Relaxed crystal structures

KTaSe3 (P63/mmc), relaxed in r2SCAN+rVV10:
{"group": "P6_3/mmc", "cell": {"a": 7.194, "c": 6.035}, "sites": [["K", "2c", "1/3", "2/3", 0.25], ["Ta", "2a", 0, 0, 0], ["Se", "6h", 0.8322, 0.6644, 0.25]]}

SrHfSe3 (P63/mmc), relaxed in r2SCAN+rVV10:
{"group": "P6_3/mmc", "cell": {"a": 7.046, "c": 6.297}, "sites": [["Sr", "2c", "1/3", "2/3", 0.25], ["Hf", "2a", 0, 0, 0], ["Se", "6h", 0.8256, 0.6512, 0.25]]}

RaHfSe3 (P63/mmc), relaxed in r2SCAN+rVV10:
{"group": "P6_3/mmc", "cell": {"a": 7.238, "c": 6.352}, "sites": [["Ra", "2c", "1/3", "2/3", 0.25], ["Hf", "2a", 0, 0, 0], ["Se", "6h", 0.8297, 0.6594, 0.25]]}

RaZrSe3 (P63/mmc), relaxed in r2SCAN+rVV10:
{"group": "P6_3/mmc", "cell": {"a": 7.243, "c": 6.414}, "sites": [["Ra", "2c", "1/3", "2/3", 0.25], ["Zr", "2a", 0, 0, 0], ["Se", "6h", 0.8285, 0.657, 0.25]]}

RaSnS3 (P63/mmc), relaxed in r2SCAN+rVV10:
{"group": "P6_3/mmc", "cell": {"a": 6.975, "c": 6.259}, "sites": [["Ra", "2c", "1/3", "2/3", 0.25], ["Sn", "2a", 0, 0, 0], ["S", "6h", 0.8333, 0.6666, 0.25]]}

BaPtSe3 (P63/mmc), relaxed in r2SCAN+rVV10:
{"group": "P6_3/mmc", "cell": {"a": 6.902, "c": 6.381}, "sites": [["Ba", "2c", "1/3", "2/3", 0.25], ["Pt", "2a", 0, 0, 0], ["Se", "6h", 0.8369, 0.6738, 0.25]]}

RaTiS3 (P63/mmc), relaxed in r2SCAN+rVV10:
{"group": "P6_3/mmc", "cell": {"a": 6.847, "c": 5.839}, "sites": [["Ra", "2c", "1/3", "2/3", 0.25], ["Ti", "2a", 0, 0, 0], ["S", "6h", 0.8365, 0.673, 0.25]]}

RaNiSe3 (P63/mmc), relaxed in r2SCAN+rVV10:
{"group": "P6_3/mmc", "cell": {"a": 6.953, "c": 5.996}, "sites": [["Ra", "2c", "1/3", "2/3", 0.25], ["Ni", "2a", 0, 0, 0], ["Se", "6h", 0.8429, 0.6858, 0.25]]}

RaZrS3 (P63/mmc), relaxed in r2SCAN+rVV10:
{"group": "P6_3/mmc", "cell": {"a": 6.96, "c": 6.235}, "sites": [["Ra", "2c", "1/3", "2/3", 0.25], ["Zr", "2a", 0, 0, 0], ["S", "6h", 0.8317, 0.6634, 0.25]]}
